Relaxed structures: Fm-3m Au(100) on R-3m NaInSe2(10-14)

4 cells of Au(100) on 1 of NaInSe2(10-14), with [001] along [1-210]; the film is strained by +0.8% and −3.2% in the plane and +2.0% along its normal. The learned potential PET-MAD placed the film on the substrate, for up to three pairs of terminations. DFT then relaxed up to 6 Å on each side of the interface, with the rest of the substrate held and the rest of the film rigid, and the same atoms of each slab alone.

The interface (Au24In8Na8Se16), relaxed in r2SCAN+rVV10:
56
Lattice="3.9795 0 0 0 8.2879 0 0 0 48" pbc="T T F"
Se 0.006 5.413 7.333
Na 1.995 3.137 7.546
Se 3.978 0.827 7.661
In 1.994 7.156 7.83
In 0.001 0.967 10.424
Na 0 5.081 10.365
Se 1.99 2.865 10.53
Se 1.989 7.309 10.481
Se 0 0.954 13.212
In 1.99 2.878 13.311
Na 1.99 7.022 13.311
Se 0 4.801 13.41
Se 1.99 2.865 16.08
Na 0 0.645 16.179
In 0 4.789 16.179
Se 1.99 6.712 16.278
Se 0 4.776 18.948
Na 1.99 2.556 19.047
In 1.99 6.699 19.047
Se 0 0.335 19.146
Se 1.99 6.687 21.817
In 0 0.322 21.915
Na 0 4.466 21.915
Se 1.99 2.246 22.014
Se 0 0.314 24.662
In 1.983 2.255 24.748
Na 1.988 6.388 24.792
Se 3.969 4.188 24.915
Se 2.047 2.174 27.503
Na 3.959 8.279 27.555
In 0.029 4.104 27.677
Se 1.895 6.099 27.816
Au 0.993 2.933 30.224
Au 3.057 5.001 30.192
Au 1.005 7.187 30.206
Au 2.991 0.916 30.306
Au 2.995 2.999 32.336
Au 1.02 5.055 32.297
Au 3.026 7.09 32.303
Au 1.013 0.89 32.355
Au 3.004 0.905 34.427
Au 1.014 2.977 34.423
Au 3.003 5.056 34.425
Au 1.025 7.108 34.42
Au 1.018 0.904 36.517
Au 3.007 2.976 36.517
Au 1.018 5.048 36.517
Au 3.007 7.12 36.517
Au 3.004 0.896 38.629
Au 1.014 2.968 38.629
Au 3.004 5.04 38.629
Au 1.014 7.112 38.629
Au 1.014 0.897 40.72
Au 3.004 2.969 40.72
Au 1.014 5.041 40.72
Au 3.004 7.112 40.72

The strained slab of Fm-3m Au(100) alone (Au24), relaxed in r2SCAN+rVV10:
24
Lattice="3.9795 0 0 0 8.2879 0 0 0 24" pbc="T T F"
Au 3.002 0.918 6.795
Au 1.012 2.99 6.795
Au 3.002 5.062 6.795
Au 1.012 7.134 6.795
Au 1.012 0.918 8.866
Au 3.001 2.99 8.866
Au 1.012 5.062 8.866
Au 3.001 7.134 8.866
Au 3.002 0.919 10.961
Au 1.012 2.991 10.961
Au 3.002 5.063 10.961
Au 1.012 7.135 10.961
Au 1.014 0.921 13.049
Au 3.004 2.993 13.049
Au 1.014 5.065 13.049
Au 3.004 7.137 13.049
Au 3 0.913 15.161
Au 1.01 2.985 15.161
Au 3 5.057 15.161
Au 1.01 7.129 15.161
Au 1.011 0.914 17.252
Au 3.001 2.986 17.252
Au 1.011 5.058 17.252
Au 3.001 7.13 17.252
